Relaxed structures from a DFT study of SiMe3(OH) adsorbed on bare Co(0001)

They can include metastable forms and reference structures, such as a clean host or a free molecule. Learned potentials proposed many of the starting structures, and made any amorphous part.

A slab (C3Co64H10OSi, net moment 115.3 μB), relaxed in r2SCAN+rVV10 with the first 32 atoms held:
79
Lattice="9.8533 0 0 -4.9267 8.5332 0 0 0 27" pbc="T T F"
Co 0 1.422 5
Co 2.463 1.422 5
Co 4.927 1.422 5
Co 7.39 1.422 5
Co -1.232 3.555 5
Co 1.232 3.555 5
Co 3.695 3.555 5
Co 6.158 3.555 5
Co -2.463 5.689 5
Co 0 5.689 5
Co 2.463 5.689 5
Co 4.927 5.689 5
Co -3.695 7.822 5
Co -1.232 7.822 5
Co 1.232 7.822 5
Co 3.695 7.822 5
Co 1.232 0.711 7.001
Co 3.695 0.711 7.001
Co 6.158 0.711 7.001
Co 8.622 0.711 7.001
Co 0 2.844 7.001
Co 2.463 2.844 7.001
Co 4.927 2.844 7.001
Co 7.39 2.844 7.001
Co -1.232 4.978 7.001
Co 1.232 4.978 7.001
Co 3.695 4.978 7.001
Co 6.158 4.978 7.001
Co -2.463 7.111 7.001
Co 0 7.111 7.001
Co 2.463 7.111 7.001
Co 4.927 7.111 7.001
Co -0.039 1.448 9.053
Co 2.439 1.436 9.088
Co 4.867 1.435 9.088
Co 7.351 1.45 9.05
Co -1.27 3.579 9.069
Co 1.192 3.578 9.054
Co 3.654 3.585 9.051
Co 6.122 3.577 9.051
Co -2.5 5.711 9.053
Co -0.041 5.713 9.055
Co 2.424 5.713 9.064
Co 4.887 5.712 9.061
Co -3.737 7.844 9.056
Co 1.196 7.841 9.051
Co 3.654 7.846 9.062
Co -1.272 7.863 9.089
Co 1.182 0.73 10.975
Co 6.151 0.732 10.96
Co 8.588 0.731 10.985
Co -0.033 2.865 10.988
Co 2.427 2.878 10.973
Co 4.908 2.884 10.965
Co 7.355 2.863 10.997
Co -1.264 4.998 10.989
Co 1.199 4.998 10.987
Co 3.664 4.999 10.991
Co 6.125 4.997 10.985
Co -2.505 7.116 10.975
Co -0.023 7.122 10.973
Co 2.433 7.131 10.992
Co 4.89 7.128 10.988
Co 3.664 0.733 11.147
O 3.825 0.84 13.257
H 4.705 1.194 13.433
H 0.704 0.697 13.635
H -2.64 6.631 13.663
H 1.32 2.15 14.426
C 1.262 1.061 14.506
H -1.075 6.523 14.471
C -2.069 6.973 14.535
Si 2.946 0.291 14.6
H 0.672 0.812 15.393
H -2.568 6.576 15.424
H 4.91 0.457 16.105
C 3.903 0.882 16.085
H 3.993 1.971 16.092
H 3.406 0.585 17.011

A slab (C3Co64H10OSi, net moment 115.3 μB), relaxed in r2SCAN+rVV10 with the first 32 atoms held:
79
Lattice="9.8533 0 0 -4.9267 8.5332 0 0 0 27" pbc="T T F"
Co 0 1.422 5
Co 2.463 1.422 5
Co 4.927 1.422 5
Co 7.39 1.422 5
Co -1.232 3.555 5
Co 1.232 3.555 5
Co 3.695 3.555 5
Co 6.158 3.555 5
Co -2.463 5.689 5
Co 0 5.689 5
Co 2.463 5.689 5
Co 4.927 5.689 5
Co -3.695 7.822 5
Co -1.232 7.822 5
Co 1.232 7.822 5
Co 3.695 7.822 5
Co 1.232 0.711 7.001
Co 3.695 0.711 7.001
Co 6.158 0.711 7.001
Co 8.622 0.711 7.001
Co 0 2.844 7.001
Co 2.463 2.844 7.001
Co 4.927 2.844 7.001
Co 7.39 2.844 7.001
Co -1.232 4.978 7.001
Co 1.232 4.978 7.001
Co 3.695 4.978 7.001
Co 6.158 4.978 7.001
Co -2.463 7.111 7.001
Co 0 7.111 7.001
Co 2.463 7.111 7.001
Co 4.927 7.111 7.001
Co 4.889 1.442 9.05
Co 3.648 3.576 9.049
Co -0.041 1.446 9.062
Co 2.423 1.446 9.062
Co 7.346 1.444 9.052
Co -1.268 3.577 9.053
Co 1.19 3.578 9.064
Co 6.117 3.601 9.088
Co -2.52 5.704 9.091
Co -0.042 5.713 9.055
Co 2.423 5.712 9.055
Co 4.903 5.703 9.087
Co -3.735 7.848 9.056
Co -1.27 7.843 9.053
Co 1.191 7.844 9.069
Co 3.652 7.844 9.053
Co 1.197 0.735 10.988
Co 3.662 0.731 10.986
Co 6.123 0.732 10.997
Co 8.586 0.73 10.985
Co 4.88 2.84 10.96
Co 7.364 2.843 10.966
Co -0.033 2.861 10.991
Co 2.429 2.861 10.992
Co -1.252 4.993 10.975
Co 1.198 4.996 10.987
Co 3.648 4.991 10.972
Co -2.49 7.147 10.977
Co -0.034 7.13 10.989
Co 2.429 7.129 10.988
Co 4.884 7.144 10.973
Co 6.124 4.994 11.147
O 6.138 4.808 13.26
H 5.945 3.879 13.434
H 4.483 7.506 13.647
H -2.334 7.608 13.625
H 3.616 6.187 14.433
H -1.37 6.369 14.435
C 4.493 6.835 14.513
C -2.294 6.95 14.501
Si 6.067 5.855 14.593
H 4.378 7.456 15.406
H -2.233 7.594 15.383
H 5.242 4.069 16.104
H 7.01 4.14 16.115
C 6.101 4.745 16.089
H 6.068 5.333 17.009

A slab (C3Co64H10OSi, net moment 115.3 μB), relaxed in r2SCAN+rVV10 with the first 32 atoms held:
79
Lattice="9.8533 0 0 -4.9267 8.5332 0 0 0 27" pbc="T T F"
Co 0 1.422 5
Co 2.463 1.422 5
Co 4.927 1.422 5
Co 7.39 1.422 5
Co -1.232 3.555 5
Co 1.232 3.555 5
Co 3.695 3.555 5
Co 6.158 3.555 5
Co -2.463 5.689 5
Co 0 5.689 5
Co 2.463 5.689 5
Co 4.927 5.689 5
Co -3.695 7.822 5
Co -1.232 7.822 5
Co 1.232 7.822 5
Co 3.695 7.822 5
Co 1.232 0.711 7.001
Co 3.695 0.711 7.001
Co 6.158 0.711 7.001
Co 8.622 0.711 7.001
Co 0 2.844 7.001
Co 2.463 2.844 7.001
Co 4.927 2.844 7.001
Co 7.39 2.844 7.001
Co -1.232 4.978 7.001
Co 1.232 4.978 7.001
Co 3.695 4.978 7.001
Co 6.158 4.978 7.001
Co -2.463 7.111 7.001
Co 0 7.111 7.001
Co 2.463 7.111 7.001
Co 4.927 7.111 7.001
Co 4.89 1.442 9.049
Co -0.044 1.442 9.055
Co 7.349 1.444 9.063
Co 2.422 1.465 9.091
Co -1.271 3.579 9.053
Co 1.207 3.569 9.088
Co 3.636 3.57 9.087
Co 6.12 3.582 9.051
Co -2.503 5.711 9.069
Co -0.041 5.71 9.052
Co 2.423 5.717 9.054
Co 4.889 5.709 9.053
Co -3.732 7.844 9.054
Co -1.274 7.843 9.053
Co 1.192 7.846 9.063
Co 3.655 7.845 9.061
Co 1.192 0.714 10.975
Co 3.676 0.711 10.965
Co 6.126 0.73 10.995
Co 8.586 0.727 10.988
Co -0.049 2.862 10.975
Co 4.918 2.862 10.96
Co 7.356 2.864 10.986
Co -1.265 4.997 10.987
Co 1.194 5.01 10.975
Co 3.673 5.007 10.974
Co 6.124 4.996 10.994
Co -2.496 7.13 10.993
Co -0.033 7.129 10.985
Co 2.431 7.132 10.988
Co 4.895 7.128 10.987
Co 2.431 2.862 11.15
O 2.595 2.721 13.254
H 3.483 2.383 13.425
H -0.523 2.919 13.641
H 1.091 5.493 13.676
H 0.073 1.454 14.427
C 0.033 2.543 14.508
C 1.669 5.14 14.538
H 2.669 5.574 14.46
Si 1.728 3.286 14.599
H -0.548 2.801 15.399
H 1.191 5.542 15.436
H 2.749 1.589 16.089
C 2.682 2.68 16.08
H 3.697 3.084 16.094
H 2.195 2.989 17.008

A slab (C3Co64H10OSi, net moment 115.4 μB), relaxed in r2SCAN+rVV10 with the first 32 atoms held:
79
Lattice="9.8533 0 0 -4.9267 8.5332 0 0 0 27" pbc="T T F"
Co 0 1.422 5
Co 2.463 1.422 5
Co 4.927 1.422 5
Co 7.39 1.422 5
Co -1.232 3.555 5
Co 1.232 3.555 5
Co 3.695 3.555 5
Co 6.158 3.555 5
Co -2.463 5.689 5
Co 0 5.689 5
Co 2.463 5.689 5
Co 4.927 5.689 5
Co -3.695 7.822 5
Co -1.232 7.822 5
Co 1.232 7.822 5
Co 3.695 7.822 5
Co 1.232 0.711 7.001
Co 3.695 0.711 7.001
Co 6.158 0.711 7.001
Co 8.622 0.711 7.001
Co 0 2.844 7.001
Co 2.463 2.844 7.001
Co 4.927 2.844 7.001
Co 7.39 2.844 7.001
Co -1.232 4.978 7.001
Co 1.232 4.978 7.001
Co 3.695 4.978 7.001
Co 6.158 4.978 7.001
Co -2.463 7.111 7.001
Co 0 7.111 7.001
Co 2.463 7.111 7.001
Co 4.927 7.111 7.001
Co 4.881 1.442 9.049
Co -0.039 1.446 9.057
Co 2.422 1.447 9.062
Co 7.349 1.464 9.089
Co -1.288 3.571 9.091
Co 1.19 3.583 9.053
Co 3.653 3.584 9.05
Co 6.138 3.568 9.086
Co -2.503 5.72 9.052
Co -0.04 5.712 9.053
Co 2.422 5.714 9.069
Co 4.884 5.711 9.053
Co -3.736 7.847 9.062
Co -1.274 7.847 9.064
Co 1.192 7.846 9.054
Co 3.651 7.846 9.054
Co 1.202 0.73 10.988
Co 3.66 0.732 10.992
Co 6.113 0.723 10.975
Co 8.594 0.719 10.976
Co -0.016 2.865 10.975
Co 2.431 2.865 10.985
Co 4.867 2.865 10.958
Co -1.262 5.015 10.975
Co 1.198 5 10.988
Co 3.661 4.997 10.996
Co 6.111 5.015 10.966
Co -2.499 7.134 10.99
Co -0.034 7.133 10.988
Co 2.428 7.133 10.989
Co 4.892 7.131 10.985
Co 7.355 2.868 11.149
O 7.213 2.985 13.261
H 6.302 3.247 13.442
H 0.497 2.958 13.613
H 8.872 0.304 13.659
H -0.178 4.392 14.39
H 7.318 0.131 14.476
C 8.293 0.623 14.533
C -0.075 3.308 14.48
Si 8.128 2.47 14.593
H 8.813 0.25 15.42
H 0.525 3.093 15.369
H 6.175 2.566 16.119
C 7.167 3.024 16.089
H 7.041 4.109 16.101
H 7.684 2.741 17.009

A slab (C3Co64H10OSi, net moment 115.6 μB), relaxed in r2SCAN+rVV10 with the first 32 atoms held:
79
Lattice="9.8533 0 0 -4.9267 8.5332 0 0 0 27" pbc="T T F"
Co 0 1.422 5
Co 2.463 1.422 5
Co 4.927 1.422 5
Co 7.39 1.422 5
Co -1.232 3.555 5
Co 1.232 3.555 5
Co 3.695 3.555 5
Co 6.158 3.555 5
Co -2.463 5.689 5
Co 0 5.689 5
Co 2.463 5.689 5
Co 4.927 5.689 5
Co -3.695 7.822 5
Co -1.232 7.822 5
Co 1.232 7.822 5
Co 3.695 7.822 5
Co 1.232 0.711 7.001
Co 3.695 0.711 7.001
Co 6.158 0.711 7.001
Co 8.622 0.711 7.001
Co 0 2.844 7.001
Co 2.463 2.844 7.001
Co 4.927 2.844 7.001
Co 7.39 2.844 7.001
Co -1.232 4.978 7.001
Co 1.232 4.978 7.001
Co 3.695 4.978 7.001
Co 6.158 4.978 7.001
Co -2.463 7.111 7.001
Co 0 7.111 7.001
Co 2.463 7.111 7.001
Co 4.927 7.111 7.001
Co -2.505 5.723 9.045
Co -0.038 5.714 9.03
Co 2.435 5.717 9.05
Co 1.198 7.85 9.044
Co -0.005 1.443 9.105
Co 2.424 1.436 9.117
Co 4.879 1.439 9.064
Co 7.362 1.445 9.055
Co -1.266 3.566 9.065
Co 1.187 3.572 9.061
Co 3.649 3.57 9.058
Co 6.12 3.574 9.051
Co 4.891 5.716 9.051
Co -3.729 7.859 9.1
Co -1.269 7.854 9.082
Co 3.661 7.853 9.053
Co -1.272 5.01 10.931
Co 1.218 5.024 10.947
Co 0.017 7.109 10.948
Co 6.131 0.73 10.968
Co 8.614 0.717 10.997
Co 2.422 2.895 11
Co 4.883 2.853 10.977
Co 7.329 2.855 10.976
Co 3.668 4.993 10.98
Co 6.118 4.997 10.967
Co -2.502 7.121 11.017
Co 2.443 7.138 10.979
Co 4.875 7.117 10.978
Co 3.667 0.725 11.063
Co -0.048 2.897 11.053
Co 1.226 0.733 11.232
C -2.326 8.315 12.706
H -2.14 7.217 12.879
H 3.543 0.283 13.028
Si 0.449 1.95 13.231
O -0.613 3.31 13.171
H -0.192 4.156 13.372
H 1.87 0.021 13.478
H 8.282 0.66 13.82
H 2.386 3.432 13.789
C 9.288 0.735 14.245
C 1.862 2.611 14.288
H 4.776 8.259 14.269
H 2.607 1.861 14.553
H 1.432 2.996 15.22
H 9.198 1.106 15.272

A slab (C3Co64H10OSi, net moment 103.7 μB), relaxed in rev-vdW-DF2 with the first 32 atoms held:
79
Lattice="9.8918 0 0 -4.9459 8.5665 0 0 0 27.1053" pbc="T T F"
Co 0 1.428 5.019
Co 2.473 1.428 5.019
Co 4.946 1.428 5.019
Co 7.419 1.428 5.019
Co -1.237 3.569 5.019
Co 1.237 3.569 5.019
Co 3.709 3.569 5.019
Co 6.182 3.569 5.019
Co -2.473 5.711 5.019
Co 0 5.711 5.019
Co 2.473 5.711 5.019
Co 4.946 5.711 5.019
Co -3.709 7.853 5.019
Co -1.237 7.853 5.019
Co 1.237 7.853 5.019
Co 3.709 7.853 5.019
Co 1.237 0.714 7.028
Co 3.709 0.714 7.028
Co 6.182 0.714 7.028
Co 8.656 0.714 7.028
Co 0 2.855 7.028
Co 2.473 2.855 7.028
Co 4.946 2.855 7.028
Co 7.419 2.855 7.028
Co -1.237 4.997 7.028
Co 1.237 4.997 7.028
Co 3.709 4.997 7.028
Co 6.182 4.997 7.028
Co -2.473 7.139 7.028
Co 0 7.139 7.028
Co 2.473 7.139 7.028
Co 4.946 7.139 7.028
Co 0.009 1.421 9.064
Co 2.483 1.439 9.086
Co 4.958 1.42 9.06
Co 7.429 1.421 9.068
Co -1.225 3.566 9.065
Co 1.26 3.556 9.089
Co 3.704 3.555 9.085
Co 6.195 3.567 9.061
Co -2.463 5.706 9.071
Co 0.009 5.703 9.065
Co 2.483 5.707 9.063
Co 4.958 5.704 9.066
Co -3.697 7.846 9.066
Co -1.228 7.844 9.063
Co 1.247 7.848 9.069
Co 3.72 7.846 9.068
Co 1.237 0.694 11
Co 3.731 0.691 10.993
Co 6.191 0.71 11.021
Co 8.659 0.707 11.013
Co -0.013 2.851 11
Co 4.98 2.85 10.988
Co 7.425 2.852 11.014
Co -1.23 4.994 11.014
Co 1.235 5.011 10.999
Co 3.728 5.005 11
Co 6.191 4.993 11.016
Co -2.465 7.133 11.015
Co 0.007 7.135 11.014
Co 2.481 7.138 11.013
Co 4.954 7.133 11.015
Co 2.476 2.853 11.13
O 2.647 2.731 13.248
H 3.557 2.407 13.386
H -0.456 2.89 13.713
H 1.182 5.51 13.756
H 0.152 1.429 14.527
C 0.112 2.528 14.588
Si 1.817 3.275 14.645
C 1.755 5.139 14.623
H 2.763 5.579 14.566
H -0.46 2.806 15.488
H 1.263 5.521 15.533
H 2.889 1.536 16.074
C 2.823 2.635 16.089
H 3.846 3.042 16.079
H 2.361 2.929 17.043

A slab (C3Co64H10OSi, net moment 105.8 μB), relaxed in vdW-DF2 with the first 32 atoms held:
79
Lattice="10.2031 0 0 -5.1016 8.8362 0 0 0 27.9585" pbc="T T F"
Co 0 1.472 5.178
Co 2.55 1.472 5.178
Co 5.102 1.472 5.178
Co 7.652 1.472 5.178
Co -1.276 3.681 5.178
Co 1.276 3.681 5.178
Co 3.826 3.681 5.178
Co 6.377 3.681 5.178
Co -2.55 5.891 5.178
Co 0 5.891 5.178
Co 2.55 5.891 5.178
Co 5.102 5.891 5.178
Co -3.826 8.1 5.178
Co -1.276 8.1 5.178
Co 1.276 8.1 5.178
Co 3.826 8.1 5.178
Co 1.276 0.736 7.249
Co 3.826 0.736 7.249
Co 6.377 0.736 7.249
Co 8.928 0.736 7.249
Co 0 2.945 7.249
Co 2.55 2.945 7.249
Co 5.102 2.945 7.249
Co 7.652 2.945 7.249
Co -1.276 5.155 7.249
Co 1.276 5.155 7.249
Co 3.826 5.155 7.249
Co 6.377 5.155 7.249
Co -2.55 7.363 7.249
Co 0 7.363 7.249
Co 2.55 7.363 7.249
Co 5.102 7.363 7.249
Co 5.116 1.463 9.349
Co 6.391 3.678 9.35
Co 0.011 1.464 9.352
Co 2.563 1.484 9.381
Co 7.664 1.465 9.358
Co -1.263 3.677 9.351
Co 1.303 3.666 9.381
Co 3.821 3.665 9.379
Co -2.539 5.884 9.362
Co 0.01 5.882 9.352
Co 2.563 5.886 9.351
Co 5.116 5.882 9.354
Co -3.812 8.092 9.354
Co -1.265 8.091 9.352
Co 1.288 8.093 9.358
Co 3.839 8.092 9.358
Co 1.276 0.713 11.344
Co 3.851 0.712 11.341
Co -0.013 2.939 11.342
Co 5.14 2.939 11.335
Co 1.275 5.169 11.342
Co 3.847 5.163 11.344
Co 6.388 0.731 11.365
Co 8.934 0.728 11.359
Co 7.661 2.941 11.359
Co -1.267 5.15 11.36
Co 6.388 5.148 11.362
Co -2.541 7.356 11.361
Co 0.009 7.358 11.36
Co 2.561 7.361 11.359
Co 5.112 7.356 11.361
Co 2.553 2.942 11.485
O 2.731 2.832 13.77
H 3.665 2.59 13.884
H -0.378 2.919 14.268
H 1.231 5.588 14.357
H 0.255 1.466 15.049
C 0.195 2.555 15.126
Si 1.903 3.334 15.193
C 1.801 5.213 15.212
H 2.795 5.669 15.173
H -0.372 2.803 16.029
H 1.304 5.564 16.122
H 2.994 1.599 16.627
C 2.913 2.689 16.65
H 3.925 3.105 16.652
H 2.443 2.967 17.599

The free adsorbate (C3H10OSi), relaxed in rev-vdW-DF2:
15
C3H10OSi
Si 0.03 -0.003 -0.299
C -1.83 0.149 -0.216
H -2.178 0.178 0.827
H -2.316 -0.704 -0.712
H -2.172 1.068 -0.714
C 0.861 1.466 0.52
H 1.958 1.402 0.448
H 0.606 1.519 1.59
H 0.549 2.411 0.052
C 0.612 -1.585 0.526
H 0.352 -1.591 1.596
H 0.15 -2.468 0.061
H 1.705 -1.7 0.454
O 0.372 -0.034 -1.935
H 1.3 -0.109 -2.198

The free adsorbate (C3H10OSi), relaxed in vdW-DF2:
15
C3H10OSi
Si 0.031 -0.003 -0.298
C -1.842 0.15 -0.219
H -2.19 0.179 0.817
H -2.326 -0.697 -0.712
H -2.183 1.063 -0.714
C 0.868 1.478 0.527
H 1.957 1.415 0.453
H 0.616 1.53 1.59
H 0.556 2.417 0.063
C 0.616 -1.597 0.533
H 0.359 -1.604 1.596
H 0.157 -2.475 0.072
H 1.702 -1.712 0.459
O 0.379 -0.034 -1.946
H 1.301 -0.109 -2.221
